Relaxed surfaces of CsAsSc2Se2 (P63/mmc)

Miller indices refer to the conventional cell with roughly a = 3.9 Å, c = 23.2 Å. A slab's termination, or an adsorbate's site, needn't be the most stable one. Unless it was free, the lattice is the bulk crystal's, which may come from another functional.

A (21-32) slab (16 As, 16 Cs, 32 Sc and 32 Se atoms), relaxed in r2SCAN+rVV10 with the first 42 atoms held:
96
Lattice="10.4478 0 0 -2.9851 22.9595 0 0 0 28.4967" pbc="T T F"
Cs 5.97 5.085 12.043
Cs -0.746 16.565 12.043
Sc 7.463 20.716 12.08
Se 1.493 13.88 12.172
Sc 3.731 12.365 12.434
Se 0 2.351 12.601
As 5.97 10.752 12.685
As -0.746 22.232 12.685
Se 1.493 19.153 12.77
Sc 8.209 9.139 12.936
Se 0 7.624 13.198
Sc 4.478 0.788 13.291
Cs 2.239 4.939 13.327
Cs 5.97 16.419 13.327
Sc 3.731 20.57 13.364
Se 8.209 13.734 13.457
Sc 0 12.22 13.719
Se 6.716 2.206 13.885
As 2.239 10.606 13.97
As 5.97 22.086 13.97
Se -2.239 19.007 14.054
Sc 4.478 8.993 14.22
Se 6.716 7.479 14.482
Sc 0.746 0.643 14.575
Cs 8.955 4.794 14.612
Cs 2.239 16.274 14.612
Sc 0 20.425 14.649
Se 4.478 13.588 14.741
Sc 6.716 12.074 15.003
Se 2.985 2.06 15.169
As 8.955 10.461 15.254
Se 4.478 18.862 15.339
As 2.239 21.941 15.254
Sc 0.746 8.848 15.505
Se 2.985 7.333 15.767
Sc 7.463 0.497 15.859
Cs 5.224 4.648 15.896
Cs -1.493 16.128 15.896
Sc 6.716 20.279 15.933
Se 0.746 13.443 16.026
Sc 2.985 11.928 16.288
Se 9.702 1.915 16.454
Cs 2.555 10.189 6.752
Cs 0.328 17.313 7.623
Se 2.388 13.88 7.967
As 6.573 11.11 8.755
Se 2.448 19.903 8.762
Se 0.509 8.557 8.941
Sc 4.461 12.678 8.995
Cs 6.769 17.055 9.018
Sc 8.694 9.637 9.402
Se -1.331 14.204 9.466
Sc 0.838 12.817 9.937
Sc 4.451 21.131 9.898
Se -1.328 19.463 10.093
As 6.652 22.622 10.108
Cs -0.114 5.419 10.166
As 2.976 11.009 10.207
Cs 2.905 16.776 10.445
Se 7.399 7.834 10.638
Sc 5.242 9.513 10.568
Sc 0.863 20.697 10.821
Se 5.29 14.161 10.885
Sc 1.389 0.989 10.989
Se 3.524 2.394 11.095
Sc 7.556 12.647 11.06
As -0.755 10.972 11.404
Se 5.274 19.223 11.447
As 2.967 22.426 11.478
Sc 1.449 9.28 11.596
Se 3.66 7.756 11.787
Sc 8.25 0.789 12.159
As 5.236 10.39 16.444
Se 0.848 18.646 16.54
As -1.512 21.821 16.463
Sc 7.365 8.525 16.75
Se -0.85 7.25 17.084
Sc 2.943 20.271 17.057
Sc 3.627 0.389 17.304
Sc -0.636 11.776 17.305
Se 7.609 13.095 17.409
Se 5.916 1.815 17.722
Sc 3.786 8.775 17.742
As 5.205 21.585 17.689
Cs 1.603 4.451 17.847
As 1.571 10.289 17.854
Se 7.66 18.732 18.027
Cs 5.45 16.04 18.089
Sc -0.582 20.043 18.14
Sc 10.27 0.324 18.428
Se 5.791 7.307 18.476
As 1.551 21.341 19.076
Se 2.071 1.327 19.153
Sc 3.726 22.899 19.315
Cs 7.925 4.35 19.37
Se 8.74 1.03 20.417
